Relaxed structures from a DFT study of the reaction Si3H8* → SiH3SiH2SiH2* + H* on Si-terminated C54-TiSi2(111) precovered with 10.3 Cl per nm²

They can include metastable forms and reference structures, such as a clean host or a free molecule. Learned potentials proposed many of the starting structures, and made any amorphous part.

A slab (Cl14Si48Ti24), relaxed in rev-vdW-DF2 with the first 30 atoms held:
86
Lattice="11.8869 0 0 -3.2621 11.4608 0 0 0 27.5" pbc="T T F"
Si 0.07 2.651 6
Si 6.014 2.651 6
Si 2.945 6.471 6
Si 8.889 6.471 6
Si -0.123 10.292 6
Si 5.82 10.292 6
Si 3.042 1.896 6.934
Si 8.986 1.896 6.934
Si -0.026 5.716 6.934
Si 5.917 5.716 6.934
Si 2.849 9.536 6.934
Si 8.792 9.536 6.934
Ti 5.072 0.384 7.256
Ti 11.016 0.384 7.256
Ti 2.004 4.204 7.256
Ti 7.947 4.204 7.256
Ti -1.065 8.024 7.256
Ti 4.879 8.024 7.256
Ti -0.968 3.448 8.19
Ti 4.975 3.448 8.19
Ti 1.907 7.269 8.19
Ti 7.85 7.269 8.19
Ti -1.162 11.089 8.19
Ti 4.782 11.089 8.19
Si 1.062 1.936 8.512
Si 7.005 1.936 8.512
Si 3.937 5.757 8.512
Si 9.88 5.757 8.512
Si 0.868 9.577 8.512
Si 6.812 9.577 8.512
Si 9.943 1.208 9.416
Si 0.942 5.019 9.396
Si 3.775 8.803 9.434
Si -2.124 8.852 9.434
Si 3.944 1.259 9.452
Si 6.881 4.999 9.451
Si -0.189 7.268 9.648
Si 2.605 11.164 9.629
Si 2.93 3.502 9.691
Si 8.907 3.454 9.729
Si 5.791 7.26 9.695
Si 8.63 11.106 9.681
Si -0.031 2.664 10.562
Si 8.831 6.489 10.649
Si -0.215 10.326 10.562
Si 6.033 2.751 10.727
Si 2.87 6.477 10.685
Si 5.865 10.368 10.703
Ti 7.72 8.726 10.943
Ti -1.042 4.967 10.984
Ti 4.861 5.03 11.113
Ti 1.811 8.794 11.123
Ti 2.005 1.181 11.216
Ti 8.065 1.222 11.169
Si 3.718 10.437 11.695
Ti 1.815 4.176 11.85
Si 0.769 6.5 11.91
Ti -1.256 7.947 11.947
Ti 4.719 8.01 11.863
Ti 4.879 0.382 12.02
Ti 10.938 0.4 11.956
Si 3.992 2.798 12.037
Ti 7.984 4.189 11.961
Si 6.828 6.376 11.984
Si -2.355 10.206 12.076
Si 10.063 2.773 12.249
Si 0.193 9.689 12.94
Si 0.42 2.45 13.137
Si 6.761 1.735 13.218
Si 9.676 5.505 13.345
Cl 6.752 8.135 13.307
Cl 2.859 0.44 13.529
Cl 2.98 8.238 13.453
Si 8.993 0.637 13.69
Si 4.251 5.046 13.735
Cl 8.533 10.726 14.045
Cl 1.983 5.338 14.063
Cl 7.047 3.595 14.247
Cl 9.632 7.572 14.152
Cl 5.731 0.394 14.584
Cl 5.195 10.302 14.664
Cl 4.027 3.246 14.914
Cl -1.293 4.831 15.103
Cl 0.776 2.233 15.201
Cl 4.966 6.25 15.32
Cl 9.364 1.724 15.434
